Relaxed structures from a DFT study of a recoiling O atom in Al2O3; corundum structure, bonded to 4 Al, 190-atom cell at 0 K, 48° from pointing at a bonded neighbour, on a line that passes 1.1 Å from the O atom 4.5 Å ahead

They can include metastable forms, forms that only their symmetry keeps from distorting, and reference structures, such as a clean host or a free molecule. Many lattices were held, and may come from another functional. Learned potentials proposed many of the starting structures, and made any amorphous part.

A supercell after a recoil (76 Al and 114 O atoms), relaxed in r2SCAN:
190
Lattice="11.8813 -1.3719 -4.3244 -7.1288 -9.6036 -4.3244 -4.7525 10.9755 -4.3244" pbc="T T T"
Al -0.052 0.043 -11.093
Al 2.471 3.971 -10.934
Al -0.055 -2.713 -10.621
Al 2.349 1.341 -10.594
Al -2.419 1.42 -10.615
O 2.828 -2.953 -9.943
O 2.971 -5.374 -9.799
O 0.776 -4.116 -9.774
O -1.698 -2.797 -9.77
O -4.044 -1.199 -9.79
O 0.685 -1.221 -9.779
O -6.267 0.062 -9.779
O -1.484 0.058 -9.778
O -4.044 1.323 -9.773
O 0.701 1.309 -9.764
O -1.681 2.923 -9.792
O 0.898 4.186 -9.833
O 3.044 5.405 -9.826
O 3.266 0.037 -9.744
O 3.071 2.833 -9.706
Al 4.552 -5.417 -9.043
Al 2.343 -1.408 -8.999
Al -4.802 2.799 -8.954
Al -0.089 -5.471 -8.933
Al -2.414 -1.302 -8.947
Al 4.736 2.746 -8.897
Al -0.047 2.786 -8.933
Al 2.343 6.905 -8.928
Al -7.158 -1.314 -8.845
Al 2.249 -4.085 -8.518
O 4.105 -1.886 -8.533
Al -9.532 0.048 -8.451
Al -4.796 0.073 -8.467
Al 4.734 -8.174 -8.428
Al -2.418 -4.047 -8.442
Al -0.004 0.048 -8.445
Al -2.437 4.182 -8.442
Al 2.339 4.164 -8.374
Al 4.71 8.282 -8.445
Al 4.623 -0.064 -8.274
O -10.508 -1.332 -7.659
O -5.682 -1.317 -7.673
O -5.497 1.593 -7.665
O 3.804 -9.539 -7.602
O 1.608 -8.283 -7.623
O 6.378 -8.271 -7.582
O -0.785 -6.692 -7.615
O 4.058 -6.663 -7.589
O -3.351 -5.391 -7.57
O 1.415 -5.444 -7.611
O 4.067 -4.281 -7.615
O -0.772 -4.164 -7.594
O -5.535 -4.149 -7.585
O -7.91 -2.617 -7.627
O -3.14 -2.571 -7.601
O 1.668 -2.58 -7.609
O 6.425 -2.594 -7.602
O -0.933 -1.319 -7.612
O 1.657 -0.079 -7.593
O 6.387 -0.071 -7.625
O -3.124 -0.039 -7.629
O -10.276 1.535 -7.604
O -0.766 1.542 -7.63
O 3.951 1.573 -7.581
O -8.087 2.799 -7.595
O -3.323 2.821 -7.619
O 1.398 2.808 -7.608
O 6.16 2.795 -7.6
O -5.521 4.093 -7.622
O -0.764 4.081 -7.634
O 3.979 4.076 -7.604
O 1.606 5.633 -7.607
O 6.336 5.644 -7.617
O -3.156 5.671 -7.61
O -0.955 6.915 -7.62
O 3.798 6.891 -7.627
O 1.622 8.121 -7.575
O 6.347 8.175 -7.608
O 3.987 9.767 -7.615
O -7.919 -0.057 -7.542
Al -9.575 -2.725 -6.887
Al 4.672 -2.587 -6.918
Al -2.429 -6.794 -6.76
Al 2.304 -6.823 -6.772
Al -0.01 -2.686 -6.768
Al -4.825 -2.634 -6.85
Al -2.409 1.445 -6.785
Al 7.069 1.409 -6.77
Al 4.704 5.543 -6.759
Al -4.795 5.552 -6.769
Al -0.043 5.562 -6.758
Al 2.321 9.656 -6.774
O 4.079 -0.797 -6.673
Al -7.107 1.443 -6.748
Al 2.296 1.446 -6.699
Al -2.403 -9.53 -6.379
Al -4.796 -5.398 -6.265
Al -0.053 -5.425 -6.29
Al 7.141 -1.35 -6.271
Al -2.376 -1.292 -6.32
Al -4.796 2.82 -6.307
Al -0.06 2.831 -6.286
Al 4.678 2.795 -6.27
Al 9.41 2.759 -6.31
Al -7.155 6.921 -6.282
Al -2.416 6.932 -6.278
Al 2.326 6.928 -6.273
Al 4.573 -5.427 -6.168
Al 2.349 -1.247 -6.189
Al -7.281 -1.176 -5.96
O -6.197 0.25 -5.661
O 0.863 -6.804 -5.46
O 5.484 -4.04 -5.492
O 3.266 -2.736 -5.464
O 8.061 -2.724 -5.45
O -4.026 -1.35 -5.504
O -1.67 0.182 -5.456
O 7.834 0.163 -5.458
O 5.593 1.385 -5.463
O -3.82 1.485 -5.463
O -6.425 2.712 -5.46
O -1.688 2.72 -5.454
O 7.777 2.662 -5.452
O -4.077 4.292 -5.46
O -1.516 5.541 -5.462
O -4.078 6.809 -5.46
O -6.426 8.393 -5.459
O -4.051 -9.659 -5.449
O -6.434 -8.028 -5.422
O -1.697 -8.042 -5.449
O -3.89 -6.769 -5.413
O -6.416 -5.467 -5.364
O -1.699 -5.522 -5.442
O 2.99 -5.546 -5.422
O -4.103 -3.912 -5.369
O 0.68 -3.94 -5.447
O -6.251 -2.678 -5.375
O -1.506 -2.675 -5.444
O 0.684 -1.418 -5.432
O 10.206 -1.416 -5.439
O 10.393 1.449 -5.431
O 0.803 1.49 -5.434
O 3.036 2.747 -5.423
O 0.678 4.299 -5.438
O 5.401 4.271 -5.431
O -6.273 5.539 -5.444
O 3.242 5.564 -5.433
O 0.678 6.801 -5.445
O -1.679 8.403 -5.44
O -3.876 9.67 -5.44
O 5.676 -1.556 -5.266
O 2.834 0.301 -5.253
Al 4.609 -0.091 -4.925
Al -4.767 -8.182 -4.608
Al -2.405 -4.053 -4.602
Al 2.315 -4.035 -4.582
Al -0.033 0.087 -4.592
Al 9.464 0.061 -4.6
Al -4.752 0.167 -4.639
Al -2.437 4.179 -4.624
Al 2.323 4.206 -4.591
Al -4.792 8.293 -4.613
Al -4.651 -2.473 -4.273
Al -2.408 -6.816 -4.136
Al -0.05 -2.668 -4.124
Al 4.75 -2.707 -4.141
Al -2.394 1.446 -4.138
Al 7.039 1.386 -4.123
Al -4.829 5.54 -4.139
Al -0.056 5.551 -4.133
Al 2.326 1.486 -4.018
O 3.964 -1.203 -3.355
O -3.169 -5.328 -3.269
O -0.977 -4.051 -3.286
O -3.159 -2.789 -3.29
O 1.6 -2.781 -3.282
O -0.772 -1.198 -3.284
O -3.305 0.061 -3.297
O -0.782 1.336 -3.265
O -3.154 2.905 -3.287
O -0.969 4.176 -3.272
O -3.184 5.406 -3.316
O 1.376 0.09 -3.223
O 6.193 0.063 -3.244
O 3.956 1.373 -3.227
O 1.578 2.961 -3.236
Al -2.39 -1.304 -2.432
Al 2.348 -1.297 -2.442
Al -0.068 2.808 -2.434
Al -0.03 0.069 -1.943
